Relaxed structures from a DFT study of the aqueous equilibrium [Ga(H2O)6]³⁺ + C7H3NO4²⁻ ⇌ [Ga(C7H3NO4)(H2O)3]⁺ + 3 H2O; ligand, in any protonation state: dipicolinate

They can include metastable forms and fragments. Learned potentials proposed many of the starting structures.

A dissolved species (7 C, 1 Ga, 9 H, 1 N and 7 O atoms, charge +1, singlet), relaxed in B3LYP-D4 in a continuum of water:
25
pbc="F F F"
Ga -0.057 -0.129 1.328
N 0.01 0.099 -0.637
C -0.575 1.176 -1.147
C -1.202 2.045 -0.067
O -1.789 3.084 -0.357
O -1.054 1.585 1.14
C -0.553 1.374 -2.527
C 0.097 0.41 -3.312
C 0.702 -0.714 -2.728
C 0.635 -0.837 -1.341
C 1.193 -1.937 -0.452
O 0.961 -1.766 0.816
O 1.805 -2.887 -0.933
H -1.025 2.249 -2.974
H 0.133 0.536 -4.396
H 1.208 -1.467 -3.333
O -1.812 -1.17 1.245
O -0.143 -0.336 3.301
O 1.685 0.899 1.609
H -1.761 -2.114 1.48
H -2.564 -0.8 1.741
H -0.651 -1.092 3.647
H 0.699 -0.308 3.791
H 2.437 0.391 1.96
H 1.623 1.71 2.145

A dissolved species (7 C, 1 Ga, 11 H, 1 N and 8 O atoms, charge +1, singlet), relaxed in B3LYP-D4 in a continuum of water:
28
pbc="F F F"
Ga 0.053 -0.936 0.963
N -0.246 0.459 -0.579
C 0.594 1.006 -1.48
C 1.991 0.425 -1.688
O 2.141 -0.812 -1.407
O 2.867 1.18 -2.133
C 0.177 2.064 -2.295
C -1.131 2.533 -2.206
C -2.007 1.919 -1.312
C -1.526 0.885 -0.516
C -2.439 0.131 0.428
O -1.869 -0.823 1.094
O -3.63 0.413 0.507
H 0.884 2.491 -3.004
H -1.47 3.354 -2.841
H -3.051 2.221 -1.226
O 2.05 -0.916 1.167
O 0.168 -2.315 -0.502
O 0.158 0.569 2.353
O -0.063 -2.413 2.348
H 2.431 -0.959 0.247
H 2.448 -1.638 1.684
H 0.437 -3.209 -0.226
H 0.894 -1.95 -1.085
H 0.97 0.613 2.886
H -0.591 0.631 2.971
H 0.656 -2.487 3.001
H -0.896 -2.437 2.851

A dissolved species (7 C, 1 Ga, 9 H, 1 N and 7 O atoms, charge +1, singlet), relaxed in B3LYP-D4 in a continuum of water:
25
pbc="F F F"
Ga 0.213 -0.223 1.298
N -0.077 0.094 -0.634
C 0.666 -0.603 -1.486
C 1.628 -1.536 -0.766
O 2.392 -2.262 -1.397
O 1.552 -1.482 0.53
C 0.488 -0.414 -2.856
C -0.479 0.516 -3.264
C -1.242 1.229 -2.327
C -1.003 0.98 -0.977
C -1.676 1.594 0.242
O -1.232 1.145 1.378
O -2.56 2.438 0.116
H 1.083 -0.972 -3.579
H -0.642 0.688 -4.33
H -1.997 1.952 -2.638
O 0.533 -0.577 3.226
O -1.164 -1.73 1.359
O 1.635 1.236 1.433
H -0.199 -0.966 3.739
H 0.907 0.146 3.761
H -1.946 -1.592 1.922
H -0.821 -2.616 1.572
H 2.528 0.95 1.693
H 1.415 2.006 1.985

A dissolved species with 12 outer waters (7 C, 1 Ga, 33 H, 1 N and 19 O atoms, charge +1, singlet), relaxed in B3LYP-D4 in a continuum of water:
61
pbc="F F F"
Ga 0.13 -0.515 -0.335
N 0.274 0.093 -2.248
C 0.091 1.382 -2.511
C -0.205 2.182 -1.258
O -0.423 3.398 -1.318
O -0.199 1.49 -0.171
C 0.198 1.842 -3.823
C 0.509 0.906 -4.819
C 0.713 -0.443 -4.499
C 0.583 -0.819 -3.163
C 0.785 -2.193 -2.555
O 0.543 -2.252 -1.288
O 1.177 -3.142 -3.239
H 0.05 2.895 -4.06
H 0.6 1.234 -5.856
H 0.968 -1.179 -5.262
O -1.827 -0.849 -0.522
O 0.045 -1.151 1.511
O 2.091 -0.232 -0.106
H -2.101 -1.789 -0.292
H -2.413 -0.253 0.038
H -0.846 -1.223 1.962
H 0.645 -0.714 2.184
H 2.617 -1.065 0.091
H 2.363 0.485 0.539
O 2.728 1.639 1.653
H 2.235 1.23 2.405
H 2.251 2.458 1.448
O -2.531 -3.317 0.117
H -1.68 -3.811 0.23
H -2.941 -3.311 0.995
O -0.05 -4.49 0.18
H 0.293 -3.741 -0.361
H 0.379 -4.389 1.042
O -1.087 1.069 4.208
H -1.286 1.712 3.477
H -1.307 1.514 5.04
O 3.482 -2.442 0.315
H 3.225 -3.185 -0.287
H 3.357 -2.79 1.211
O -1.454 4.952 0.761
H -0.765 5.556 1.075
H -1.034 4.447 0.027
O 1.327 0.135 3.441
H 0.513 0.504 3.872
H 1.798 -0.368 4.123
O -2.171 -1.119 2.983
H -2.407 -1.885 3.528
H -1.866 -0.414 3.605
O -3.392 0.536 1.108
H -2.893 1.337 1.388
H -3.212 -0.1 1.833
O -0.608 5.385 -3.292
H -0.506 4.651 -2.649
H 0.21 5.896 -3.206
O 2.807 -4.541 -1.37
H 2.238 -4.157 -2.073
H 2.19 -5.068 -0.837
O -1.588 2.47 1.973
H -1.635 3.43 1.76
H -0.989 2.119 1.274
